Relaxed structures from a DFT study of an O vacancy in a stack of monoclinic ZrO2(010) between TiN(001) electrodes with 5.5 more O per nm²

They can include metastable forms and reference structures, such as a clean host or a free molecule. Learned potentials proposed many of the starting structures, and made any amorphous part.

A periodic cell (N60O123Ti60Zr56), relaxed in HSE06:
299
Lattice="10.6607 0 0 3.6445 10.1684 0 0.5174 -0.2549 30.6042" pbc="T T T"
Ti 4.985 3.644 0.005
Ti 3.363 6.172 -0.002
Ti 9.867 6.656 0.086
Ti 5.819 7.692 0.05
N 6.159 9.85 0.118
N 8.921 0.412 0.209
N 4.85 1.319 0.176
N 11.169 2.314 0.153
N 7.203 3.057 0.195
N 3.043 3.923 0.222
N 5.392 5.636 0.212
N 11.954 6.41 0.168
N 3.67 8.142 0.223
N 10.223 8.941 0.243
N 9.547 4.708 0.273
N 7.847 7.246 0.253
N 0.364 0.088 2.241
Ti 8.955 0.511 2.209
N 6.869 0.94 2.206
Ti 4.809 1.354 2.192
N 2.73 1.767 2.212
Ti 11.285 2.16 2.151
N 9.241 2.611 2.22
N 5.106 3.481 2.184
N 11.645 4.307 2.179
N 7.489 5.158 2.244
N 3.356 6.044 2.194
N 9.9 6.825 2.232
N 5.749 7.735 2.209
Ti 3.676 8.235 2.221
N 12.279 8.546 2.206
N 8.139 9.396 2.173
Ti 6.066 9.92 2.197
Ti 7.215 3.025 2.256
Ti 2.998 3.813 2.261
Ti 9.604 4.676 2.304
Ti 5.383 5.595 2.306
Ti 11.978 6.428 2.283
Ti 7.838 7.26 2.317
Ti 10.216 8.995 2.3
N 8.94 0.508 4.344
N 4.797 1.349 4.327
Ti 2.724 1.758 4.343
N 11.336 2.188 4.32
N 7.184 3.049 4.335
Ti 5.097 3.481 4.327
N 3.055 3.884 4.335
Ti 11.671 4.265 4.318
Ti 7.477 5.168 4.347
Ti 3.384 6.017 4.308
N 11.956 6.42 4.341
Ti 5.765 7.717 4.319
Ti 8.157 9.393 4.296
N 6.058 9.831 4.332
Ti 0.318 0.111 4.383
Ti 6.895 0.92 4.356
Ti 9.269 2.59 4.358
N 9.574 4.721 4.358
N 5.435 5.602 4.358
Ti 9.875 6.851 4.35
N 7.82 7.28 4.377
N 3.676 8.143 4.352
Ti 12.253 8.584 4.361
N 10.204 8.97 4.361
Ti 8.912 0.554 6.444
N 2.745 1.761 6.423
Ti 7.23 3.042 6.404
N 5.135 3.48 6.443
Ti 3.024 3.881 6.419
Ti 9.614 4.683 6.407
Ti 5.399 5.643 6.412
Ti 12.004 6.391 6.402
Ti 7.805 7.312 6.435
Ti 3.687 8.11 6.445
Ti 10.153 8.979 6.429
N 0.316 0.093 6.492
N 6.865 0.937 6.497
Ti 4.8 1.308 6.466
Ti 11.318 2.217 6.458
N 9.264 2.611 6.498
N 11.657 4.3 6.506
N 7.513 5.154 6.467
N 3.365 6.023 6.486
N 9.899 6.821 6.486
N 5.731 7.732 6.504
N 12.275 8.557 6.498
N 8.12 9.403 6.459
Ti 6.092 9.826 6.498
N 4.846 1.485 8.398
N 11.369 2.172 8.447
N 3.118 3.84 8.41
N 5.449 5.593 8.43
N 11.967 6.459 8.42
N 5.884 9.878 8.432
N 7.204 3.045 8.511
N 9.573 4.691 8.466
N 7.877 7.256 8.517
N 10.194 8.916 8.469
N 8.9 0.574 8.564
Ti 5.109 3.513 8.573
Ti 9.97 6.646 8.642
N 3.651 8.109 8.562
Ti 0.278 0.211 8.702
Ti 6.916 1.046 8.683
Ti 7.452 5.151 8.726
Ti 12.247 8.48 8.679
Ti 5.647 7.743 8.788
Ti 11.766 4.209 8.93
Ti 3.331 5.982 8.913
Ti 2.925 1.56 9.046
Ti 9.315 2.718 9.018
Ti 8.369 9.072 9.085
O 3.793 0.279 10.222
O 2.109 5.074 10.319
O 5.059 3.434 10.522
O 10.665 3.53 10.456
O 7.486 5.068 10.536
O 10.186 6.251 10.512
O 6.053 8.096 10.501
O 10.676 0.578 10.603
O 6.811 0.842 10.575
O 4.272 6.146 10.604
O 12.011 8.615 10.555
O 2.453 2.372 10.651
O 8.967 8.564 10.787
O 8.514 2.589 10.989
Zr 8.75 0.316 11.495
Zr 9.168 4.642 11.527
Zr 3.551 4.451 11.577
Zr 6.417 2.538 11.844
Zr 11.526 2.138 11.946
Zr 10.607 7.595 11.983
Zr 7.882 9.787 11.991
Zr 5.25 7.212 12.137
O 4.859 1.309 12.796
O 9.121 6.285 12.838
O 10.026 1.11 12.958
O 3.703 6.057 12.969
O 12.049 8.887 13.041
O 2.135 0.964 13.148
O 2.282 3.564 13.052
O 10.305 3.641 13.105
O 5.062 3.695 13.122
O 7.457 1.168 13.153
O 4.177 8.564 13.175
O 6.756 8.593 13.154
O 9.411 8.828 13.246
O 11.674 6.33 13.305
O 6.433 6.144 13.369
Zr 3.591 2.282 14.145
Zr 13.315 7.402 14.098
Zr 8.922 2.347 14.18
Zr 8.054 7.292 14.218
Zr 6.214 4.557 14.641
Zr 11.579 4.638 14.581
Zr 5.36 9.623 14.59
Zr 10.76 9.721 14.636
O 3.448 0.573 15.284
O 8.729 0.648 15.398
O 2.529 5.718 15.371
O 7.902 5.653 15.399
O 2.132 3.212 15.678
O 4.772 3.208 15.666
O 7.46 3.18 15.695
O 10.152 3.257 15.672
O 3.905 8.307 15.688
O 6.573 8.292 15.741
O 9.263 8.291 15.718
O 11.915 8.324 15.692
O 0.78 0.624 15.983
O 6.072 0.639 15.997
O 10.575 5.716 16.008
O 5.241 5.683 16.057
Zr 3.542 4.615 16.757
Zr 8.919 4.59 16.799
Zr 8.037 9.673 16.766
Zr 13.381 9.689 16.765
Zr 6.183 2.304 17.221
Zr 11.535 2.31 17.197
Zr 5.323 7.393 17.228
Zr 10.667 7.401 17.213
O 4.478 1.222 17.92
O 9.834 1.235 17.93
O 3.621 6.311 17.939
O 8.977 6.306 17.944
O 2.305 3.686 18.248
O 12.118 8.772 18.248
O 4.973 3.685 18.331
O 7.641 3.681 18.265
O 10.313 3.693 18.326
O 4.121 8.783 18.339
O 6.788 8.769 18.27
O 9.451 8.782 18.337
O 1.822 1.222 18.648
O 7.144 1.221 18.658
O 6.29 6.309 18.678
O 11.622 6.311 18.671
Zr 3.525 2.303 19.373
Zr 8.864 2.296 19.376
Zr 8.006 7.385 19.385
Zr 13.334 7.393 19.382
Zr 6.237 4.595 19.83
Zr 11.568 4.6 19.822
Zr 5.389 9.682 19.827
Zr 10.713 9.68 19.826
O 3.461 0.586 20.528
O 8.788 0.586 20.528
O 2.624 5.669 20.533
O 7.956 5.663 20.532
O 2.125 3.211 20.931
O 4.788 3.206 20.873
O 10.113 3.209 20.863
O 3.943 8.289 20.877
O 6.603 8.292 20.943
O 9.271 8.285 20.874
O 11.934 8.292 20.928
O 7.455 3.212 20.962
O 0.777 0.597 21.26
O 6.125 0.582 21.279
O 5.295 5.662 21.296
O 10.614 5.662 21.286
Zr 3.574 4.586 21.992
Zr 8.903 4.578 22.002
Zr 8.048 9.669 21.992
Zr 13.392 9.68 21.983
Zr 6.185 2.31 22.436
Zr 11.514 2.323 22.425
Zr 5.345 7.38 22.447
Zr 10.669 7.383 22.418
O 4.491 1.209 23.142
O 8.951 6.303 23.143
O 9.812 1.218 23.175
O 3.629 6.295 23.153
O 2.309 3.702 23.486
O 7.657 3.69 23.542
O 10.314 3.699 23.529
O 6.782 8.742 23.485
O 4.107 8.76 23.525
O 9.448 8.762 23.522
O 12.111 8.77 23.46
O 4.984 3.677 23.56
O 1.827 1.22 23.808
O 7.167 1.245 23.866
O 6.276 6.284 23.924
O 11.633 6.303 23.88
Zr 3.514 2.295 24.579
Zr 8.888 2.313 24.628
Zr 7.984 7.338 24.592
Zr 13.314 7.357 24.584
Zr 5.33 9.717 25.021
Zr 10.702 9.697 24.961
Zr 6.267 4.562 25.108
Zr 11.587 4.616 25.081
O 3.346 0.602 25.728
O 7.914 5.702 25.827
O 8.658 0.679 25.856
O 2.603 5.676 25.874
O 10.189 3.271 26.049
O 3.856 8.288 26.048
O 4.802 3.137 26.094
O 2.168 3.175 26.142
O 9.232 8.265 26.068
O 11.902 8.375 26.09
O 6.51 8.339 26.209
O 5.906 0.528 26.329
O 11.271 0.655 26.32
O 7.497 3.234 26.318
O 10.558 5.81 26.429
O 5.191 5.6 26.475
Zr 7.957 9.622 27.159
Zr 13.335 9.658 27.219
Zr 3.589 4.436 27.285
Zr 9.061 4.652 27.276
Zr 5.123 7.325 27.545
Zr 6.175 2.119 27.558
Zr 11.554 2.256 27.64
Zr 10.606 7.628 27.606
O 4.426 1.061 28.382
O 4.211 8.936 28.471
O 10.041 3.325 28.59
O 2.056 3.794 28.643
O 12.257 8.406 28.645
O 2.04 0.883 28.736
O 7.39 1.022 28.727
O 10.186 0.968 28.672
O 5.255 3.482 28.733
O 3.897 5.992 28.677
O 9.144 8.747 28.659
O 7.809 4.839 28.807
O 6.535 7.567 28.845
O 10.191 6.179 28.853
Ti 0.687 -0.055 29.91
Ti 3.419 1.166 30.053
Ti 9.791 2.527 30.3
Ti 7.377 0.824 30.504
Ti 12.328 4.022 30.532
Ti 7.937 4.921 30.569
Ti 12.645 8.314 30.57
Ti 8.82 8.96 30.6
